Relaxed structures from a DFT study of a 5-layer stack of MoS2 in AbA CaC BcB CaC AbA stacking; sites lettered from the bottom, anions in capitals

They can include metastable forms, forms that only their symmetry keeps from distorting, and reference structures, such as a clean host or a free molecule. Many lattices were held, and may come from another functional.

A free-standing sheet (5 Mo and 10 S atoms), relaxed in r2SCAN+rVV10:
15
Lattice="2.7463 -1.5856 0 2.7463 1.5856 0 0 0 43" pbc="T T F"
S 0 0 7.512
Mo 1.831 0 9.071
S 0 0 10.629
S 3.662 0 13.731
Mo 0 0 15.29
S 3.662 0 16.848
S 1.831 0 19.942
Mo 3.662 0 21.5
S 1.831 0 23.058
S 3.662 0 26.152
Mo 0 0 27.71
S 3.662 0 29.269
S 0 0 32.371
Mo 1.831 0 33.929
S 0 0 35.488

A free-standing sheet (5 Mo and 10 S atoms), relaxed in rev-vdW-DF2:
15
Lattice="2.7394 -1.5816 0 2.7394 1.5816 0 0 0 43" pbc="T T F"
S 0 0 7.604
Mo 1.826 0 9.176
S 0 0 10.747
S 3.653 0 13.766
Mo 0 0 15.339
S 3.653 0 16.91
S 1.826 0 19.928
Mo 3.653 0 21.5
S 1.826 0 23.072
S 3.653 0 26.09
Mo 0 0 27.661
S 3.653 0 29.234
S 0 0 32.253
Mo 1.826 0 33.824
S 0 0 35.396

A free-standing sheet (5 Mo and 10 S atoms), relaxed in optB86b-vdW:
15
Lattice="2.7376 -1.5805 0 2.7376 1.5805 0 0 0 43" pbc="T T F"
S 0 0 7.57
Mo 1.825 0 9.141
S 0 0 10.713
S 3.65 0 13.748
Mo 0 0 15.321
S 3.65 0 16.893
S 1.825 0 19.927
Mo 3.65 0 21.5
S 1.825 0 23.073
S 3.65 0 26.107
Mo 0 0 27.679
S 3.65 0 29.252
S 0 0 32.287
Mo 1.825 0 33.859
S 0 0 35.43

A free-standing sheet (5 Mo and 10 S atoms), relaxed in LDA:
15
Lattice="2.7023 -1.5602 0 2.7023 1.5602 0 0 0 43" pbc="T T F"
S 0 0 7.92
Mo 1.802 0 9.477
S 0 0 11.035
S 3.603 0 13.925
Mo 0 0 15.484
S 3.603 0 17.042
S 1.802 0 19.941
Mo 3.603 0 21.5
S 1.802 0 23.059
S 3.603 0 25.958
Mo 0 0 27.516
S 3.603 0 29.075
S 0 0 31.965
Mo 1.802 0 33.523
S 0 0 35.08
